Relaxed surfaces of Tl2NOPm3Ca3 (R3m)

Miller indices refer to the conventional cell with roughly a = 6.9 Å, c = 17.0 Å. A slab's termination, or an adsorbate's site, needn't be the most stable one. Unless it was free, the lattice is the bulk crystal's, which may come from another functional.

A (01-12) slab (9 Ca, 3 N, 3 O, 9 Pm and 6 Tl atoms), relaxed in r2SCAN+rVV10 with the first 10 atoms held:
30
Lattice="6.9291 0 0 0 6.9274 0 0 0 27.7448" pbc="T T F"
Ca 1.733 1.715 12.647
Ca 5.196 1.715 12.647
Pm 1.719 5.154 12.639
Pm 5.21 5.154 12.639
O 3.465 0.019 12.672
N 0 3.506 12.689
Pm 0 3.434 15.07
Tl 3.465 3.457 15.105
Tl 0 6.923 15.106
Ca 3.465 6.91 15.096
Ca 1.723 5.182 7.628
Ca 5.206 5.182 7.628
Pm 1.74 1.712 7.727
Pm 5.189 1.712 7.727
O 0 3.469 7.846
N 3.465 0.078 7.857
Tl 0 0.028 10.17
Tl 3.465 3.443 10.174
Ca 0 3.478 10.183
Pm 3.465 6.859 10.163
Ca 1.733 5.191 17.489
Ca 5.196 5.191 17.489
Pm 1.75 1.71 17.563
Pm 5.179 1.71 17.563
O 0 3.51 17.564
N 3.465 6.911 17.652
Tl 0 0.032 19.668
Tl 3.465 3.441 19.658
Ca 0 3.558 20.041
Pm 3.465 6.83 19.962

A (01-12) slab (9 Ca, 3 N, 3 O, 9 Pm and 6 Tl atoms), relaxed in r2SCAN+rVV10 with the first 10 atoms held:
30
Lattice="6.9291 0 0 0 6.9274 0 0 0 27.7962" pbc="T T F"
Pm 0 3.434 12.639
Tl 3.465 3.457 12.674
Tl 0 6.923 12.675
Ca 3.465 6.91 12.665
Pm 1.745 1.689 15.107
Pm 5.184 1.689 15.107
O 0 3.481 15.141
Ca 1.732 5.177 15.115
Ca 5.197 5.177 15.115
N 3.465 0.041 15.157
Pm 3.465 0.071 7.749
Ca 0 3.347 7.698
Tl 3.465 3.471 8.06
Tl 0 6.885 8.073
O 3.465 0.053 10.131
Pm 1.724 5.142 10.187
Pm 5.205 5.142 10.187
Ca 1.725 1.709 10.266
Ca 5.204 1.709 10.266
N 0 3.467 10.26
Ca 0 3.402 17.575
Tl 3.465 3.467 17.598
Tl 0 6.883 17.622
Pm 3.465 6.915 17.569
O 3.465 0.023 19.94
N 0 3.531 19.948
Pm 1.698 5.111 20.026
Pm 5.231 5.111 20.026
Ca 1.725 1.718 20.13
Ca 5.204 1.718 20.13

A (11-20) slab (9 Ca, 3 N, 3 O, 9 Pm and 6 Tl atoms), relaxed in r2SCAN+rVV10:
30
Lattice="6.9274 0 0 -0.0033 9.798 0 0 0 25.8726" pbc="T T F"
Pm 5.585 2.435 8.052
Ca 5.566 7.376 8.122
Ca 3.238 9.784 9.288
N 3.756 2.522 9.375
Pm 3.331 4.872 9.365
O 3.647 7.308 9.501
Tl 6.805 4.895 9.603
Tl 6.782 0.02 9.652
Ca 1.569 2.482 11.07
Pm 1.595 7.288 11.093
Pm 4.975 2.351 11.327
Ca 5.061 7.391 11.318
O 6.906 2.474 12.936
Tl 3.351 4.89 12.936
Ca 6.844 4.895 12.936
N 0.051 7.373 12.936
Pm 0.102 9.756 12.936
Tl 3.345 9.786 12.936
Pm 4.975 2.351 14.546
Ca 5.061 7.391 14.554
Ca 1.569 2.482 14.803
Pm 1.595 7.288 14.78
Tl 6.782 0.02 16.22
Tl 6.805 4.895 16.269
O 3.647 7.308 16.372
N 3.756 2.522 16.497
Pm 3.331 4.872 16.508
Ca 3.238 9.784 16.585
Pm 5.585 2.435 17.821
Ca 5.566 7.376 17.75

A (0001) slab (9 Ca, 3 N, 3 O, 9 Pm and 6 Tl atoms), relaxed in r2SCAN+rVV10 with the first 15 atoms held:
30
Lattice="6.9291 0 0 -3.4645 6.0007 0 0 0 31.0766" pbc="T T F"
O 0 0 12.026
Ca 1.732 1 13.396
Ca 5.197 1 13.396
Tl 0 4 13.412
Ca 3.465 4.001 13.396
N 3.465 2 14.882
Tl 0 0 16.237
Pm 3.465 0.015 16.198
Pm 1.745 2.993 16.198
Pm 5.184 2.993 16.198
O 0 4 17.681
Ca 0 2.001 19.051
Tl 3.465 2 19.067
Ca -1.732 5 19.051
Ca 1.732 5 19.051
Ca -1.7 3.019 7.715
Ca 1.7 3.019 7.715
Ca 0 5.964 7.715
Tl 0 0 7.886
N 0 4 9.102
Pm 0 2.02 10.547
Tl 3.465 2 10.544
Pm -1.715 4.991 10.547
Pm 1.715 4.991 10.547
N 0 0 20.505
Tl 0 4 21.785
Pm 1.741 1.005 21.888
Pm 5.188 1.005 21.888
Pm 3.465 3.99 21.888
O 3.465 2 22.856

A (10-11) slab (18 Ca, 6 N, 6 O, 18 Pm and 12 Tl atoms), relaxed in r2SCAN+rVV10 with the first 38 atoms held:
60
Lattice="6.9274 0 0 0.0033 12.0005 0 0 0 32.452" pbc="T T F"
Ca 3.451 0.008 11.998
Tl 6.926 0.001 11.993
Pm 1.695 3.022 11.992
Ca 5.183 3.007 11.998
Tl 3.464 6.001 11.993
Ca 6.917 6.008 11.998
Ca 1.721 9.007 11.998
Pm 5.161 9.022 11.992
O 3.488 1.987 13.397
O 0.026 7.987 13.397
Pm 1.695 1.006 14.842
Ca 5.183 1.007 14.826
Tl 0.002 4 14.821
Pm 3.441 4.029 14.842
Ca 1.721 7.007 14.826
Pm 5.161 7.006 14.842
Tl 3.467 10 14.821
Pm 6.906 10.029 14.842
N 3.513 5.973 16.216
N 0.051 11.973 16.216
Pm 5.161 5.021 17.649
Pm 1.699 11.021 17.649
Tl 3.464 2 17.65
Ca 6.917 2.007 17.655
Ca 1.721 5.007 17.655
Tl 0.002 8.001 17.65
Ca 3.455 8.007 17.655
Ca 5.187 11.007 17.655
O 0.026 3.986 19.055
O 3.491 9.986 19.055
Tl 0.002 -0.001 20.478
Pm 3.441 0.028 20.499
Ca 1.721 3.007 20.483
Pm 5.161 3.006 20.499
Tl 3.467 5.999 20.478
Pm 6.906 6.029 20.499
Pm 1.699 9.006 20.499
Ca 5.187 9.007 20.483
O 3.461 5.99 8.212
Pm 3.598 7.998 9.017
Ca 5.097 4.899 9.099
Pm 1.678 5.103 9.069
Pm 0.012 2.004 9.247
Ca 1.749 10.929 9.205
Pm 5.12 11.082 9.234
Tl 3.415 1.948 9.267
Tl 0.011 8.071 9.287
N 0.01 3.875 10.511
N 3.548 10.054 10.541
N 0.036 8.013 21.885
N 3.544 1.931 21.961
Tl 6.891 3.954 23.139
Ca 6.859 10 23.225
Tl 3.417 10.088 23.183
Pm 5.116 1.044 23.341
Ca 1.721 1.058 23.312
Ca 3.456 4.058 23.448
Ca 5.124 6.979 23.362
Pm 1.713 7.024 23.501
O 3.435 6.028 24.234

A (10-14) slab (9 Ca, 3 N, 3 O, 9 Pm and 6 Tl atoms), relaxed in r2SCAN+rVV10 with the first 14 atoms held:
30
Lattice="6.9291 0 0 0 9.798 0 0 0 25.8466" pbc="T T F"
Pm 1.719 2.428 11.204
Pm 5.21 2.428 11.204
Ca 1.732 7.336 11.179
Ca 5.197 7.336 11.179
N 0 2.479 12.852
Pm 0 4.86 12.922
Tl 3.465 4.894 12.9
O 0 7.361 12.875
Ca 0 9.785 12.911
Tl 3.465 9.795 12.898
Ca 1.733 2.438 14.643
Ca 5.196 2.438 14.643
Pm 1.745 7.328 14.667
Pm 5.184 7.328 14.667
Pm 1.703 7.332 7.875
Pm 5.226 7.332 7.875
Ca 3.465 4.634 9.203
Pm 3.465 0.151 9.288
N 3.465 7.327 9.264
Tl 0 5.025 9.427
Tl 0 9.666 9.396
O 3.465 2.417 9.654
O 3.465 2.389 16.04
Tl 0 5.076 16.29
Tl 0 9.601 16.329
N 3.465 7.459 16.414
Pm 3.465 0.157 16.511
Ca 3.465 4.573 16.537
Ca 1.739 7.317 18.033
Ca 5.19 7.317 18.033
